Relaxed surfaces of Sr3Ga3N5 (P-1)

Miller indices refer to the conventional cell with roughly a = 5.9 Å, b = 7.2 Å, c = 8.7 Å, alpha = 108.3°, beta = 103.8°, gamma = 95.3°. A slab's termination, or an adsorbate's site, needn't be the most stable one. Unless it was free, the lattice is the bulk crystal's, which may come from another functional.

A (21-2) slab (30 Ga, 50 N and 30 Sr atoms), relaxed in r2SCAN:
110
Lattice="9.2949 0 0 -1.7152 14.1976 0 0 0 27.3058" pbc="T T F"
Sr 1.829 13.514 7.339
Ga 1.036 1.793 7.88
N 9.13 0.345 7.979
N 0.633 3.587 8.24
N -0.42 6.247 8.209
Sr 6.129 12.185 8.197
Ga 8.228 4.497 8.251
Ga 1.336 5.539 8.264
Sr 3.296 8.58 8.339
Sr 3.983 3.605 8.517
N 3.081 6.043 8.452
N 7.144 9.77 8.455
Ga -0.383 10.289 8.466
N 3.516 12.09 8.506
N 6.466 4.028 8.633
Sr 6.465 6.926 8.632
N 0.225 12.137 8.608
N 2.624 1.137 8.78
N 1.222 9.569 9.249
Sr 7.47 1.682 9.31
Ga -0.569 13.828 9.253
Ga 1.932 11.373 9.358
Ga 6.335 9.802 10.245
Sr -0.034 7.652 10.293
N 4.937 8.375 10.294
Ga 4.069 12.506 10.397
Ga 6.29 4.227 10.623
N 6.429 0.078 10.788
N 5.758 11.581 10.837
Sr 1.14 2.943 10.9
N 4.469 3.668 11.035
Sr 3.513 6.123 10.969
Sr 3.841 0.639 11.133
N -1.099 13.846 11.077
N 6.896 6.056 11.154
N 2.316 11.993 11.198
N 1.007 5.513 11.296
Sr -0.332 11.331 11.348
N 7.879 3.337 11.486
Ga 6.351 13.395 11.51
N 7.544 9.161 11.708
Ga 6.173 7.741 11.829
Ga 8.507 5.141 11.862
Sr 3.391 9.657 11.939
Sr 6.652 1.623 12.834
Ga 3.763 3.598 12.869
N 2.429 2.153 12.986
Ga 1.392 6.171 13.089
Ga 2.118 12.177 13.177
N 2.039 8.005 13.266
Sr 6.168 10.743 13.458
N 6.166 13.527 13.504
Sr -0.51 14.129 13.49
N 5.356 7.765 13.574
N 3.093 5.285 13.656
N 0.376 11.552 13.732
N 2.64 14.031 13.65
Sr 6.242 5.188 13.816
N -0.434 5.79 13.802
Sr -0.435 8.573 13.847
N 3.694 11.312 14.04
Ga 3.614 7.14 14.129
Ga 4.34 13.145 14.217
N 5.019 2.966 14.319
Ga 3.685 1.521 14.437
Sr 0.796 3.496 14.472
Sr 2.341 9.66 15.367
Ga 6.521 14.176 15.444
Ga -0.441 11.576 15.477
N 7.483 10.156 15.597
N 8.863 1.782 15.82
Ga -0.618 5.921 15.796
Sr 6.064 7.985 15.958
N 4.725 13.804 16.01
N 3.417 7.324 16.108
Sr 3.606 4.48 16.173
N 6.831 5.47 16.229
N -1.163 13.261 16.152
N 2.978 1.451 16.27
Sr 2.22 13.194 16.337
Sr 6.308 2.176 16.406
N 1.018 5.041 16.518
N -0.025 7.735 16.468
Ga 1.158 0.893 16.683
Ga 1.664 6.81 16.909
N 0.795 10.942 17.012
Sr 5.766 11.665 17.012
Ga -0.603 9.514 17.061
Ga 3.801 7.943 17.948
Sr -0.023 3.437 17.996
Ga 6.302 5.489 18.052
N 4.51 9.748 18.057
N 4.824 3.982 18.526
N 0.981 1.091 18.673
N 5.508 7.18 18.698
Sr -0.733 12.391 18.673
Sr 3.464 1.514 18.789
N 2.217 7.227 18.8
Ga 6.115 9.028 18.84
N 7.883 9.546 18.851
N 2.651 13.273 18.854
Sr 2.437 10.737 18.967
Ga 4.396 13.778 19.042
Ga 8.514 0.622 19.055
N 6.814 1.532 19.066
Sr -0.397 7.132 19.109
N 6.152 13.07 19.097
N 7.613 4.774 19.327
Ga 6.411 3.326 19.425
Sr 3.903 5.803 19.967
